Relaxed crystal structures

Ho2In3 (P4/m), relaxed in r2SCAN:
{"group": "P4/m", "cell": {"a": 7.479, "c": 4.549}, "sites": [["Ho", "4j", 0.1961, 0.3721, 0], ["In", "1a", 0, 0, 0], ["In", "1d", 0.5, 0.5, 0.5], ["In", "4k", 0.1015, 0.6839, 0.5]]}

Pt2In3Al (Ibam), relaxed in r2SCAN:
{"group": "Ibam", "cell": {"a": 12.574, "b": 6.302, "c": 6.264}, "sites": [["Pt", "8j", 0.1146, 0.2265, 0], ["Al", "4a", 0, 0, 0.25], ["In", "4b", 0.5, 0, 0.25], ["In", "8f", 0.252, 0, 0.25]]}

PtIn3 (Immm), relaxed in r2SCAN:
{"group": "Immm", "cell": {"a": 4.526, "b": 13.318, "c": 6.263}, "sites": [["Pt", "4g", 0, 0.3362, 0], ["In", "4j", 0.5, 0, 0.232], ["In", "8l", 0, 0.1632, 0.2454]]}

PtIn4 (R-3m), relaxed in r2SCAN:
{"group": "R-3m", "cell": {"a": 4.522, "c": 20.725}, "sites": [["Pt", "3a", 0, 0, 0], ["In", "6c", 0, 0, 0.1328], ["In", "6c", 0, 0, 0.3773]]}

PtIn4 (Im-3m), relaxed in r2SCAN:
{"group": "Im-3m", "cell": {"a": 6.322}, "sites": [["Pt", "2a", 0, 0, 0], ["In", "8c", 0.25, 0.25, 0.25]]}

PtCd4 (R-3m), no spin, relaxed in r2SCAN:
{"group": "R-3m", "cell": {"a": 4.413, "c": 20.963}, "sites": [["Pt", "3a", 0, 0, 0], ["Cd", "6c", 0, 0, 0.1308], ["Cd", "6c", 0, 0, 0.3819]]}

PtCdIn2 (Cmcm), relaxed in r2SCAN:
{"group": "Cmcm", "cell": {"a": 4.436, "b": 13.599, "c": 6.255}, "sites": [["Pt", "4c", 0, 0.1644, 0.25], ["Cd", "4a", 0, 0, 0], ["In", "8f", 0, 0.3366, 0.0084]]}

Pt2In3Al2 (Immm), relaxed in r2SCAN:
{"group": "Immm", "cell": {"a": 4.349, "b": 21.834, "c": 6.1}, "sites": [["Pt", "4g", 0, 0.3915, 0], ["Pt", "4g", 0, 0.2064, 0], ["In", "4j", 0.5, 0, 0.2396], ["In", "8l", 0, 0.1002, 0.2402], ["Al", "8l", 0, 0.2968, 0.2534]]}

Pt2Cd2In3 (Cmc21), relaxed in r2SCAN:
{"group": "Cmc2_1", "cell": {"a": 4.482, "b": 22.511, "c": 6.327}, "sites": [["Pt", "4a", 0, 0.098, 0.2639], ["Pt", "4a", 0, 0.7008, 0.752], ["Cd", "4a", 0, 0.0018, 0.006], ["Cd", "4a", 0, 0.5959, -0.002], ["In", "4a", 0, 0.5976, 0.5123], ["In", "4a", 0, 0.1962, 0.0066], ["In", "4a", 0, 0.1999, 0.5028]]}

Pt5Cd4In8 (Amm2), relaxed in r2SCAN:
{"group": "Amm2", "cell": {"a": 4.487, "b": 27.093, "c": 6.342}, "sites": [["Pt", "4d", 0, 0.1687, 0.264], ["Pt", "4e", 0.5, 0.0832, 0.7515], ["Pt", "2a", 0, 0, 0.2496], ["Cd", "4d", 0, 0.2487, 0.008], ["Cd", "4e", 0.5, 0.1697, 0.9994], ["In", "4e", 0.5, 0.1689, 0.5121], ["In", "4d", 0, 0.0867, 0.0063], ["In", "4d", 0, 0.0839, 0.5007], ["In", "2b", 0.5, 0, 0.0005], ["In", "2b", 0.5, 0, 0.5022]]}
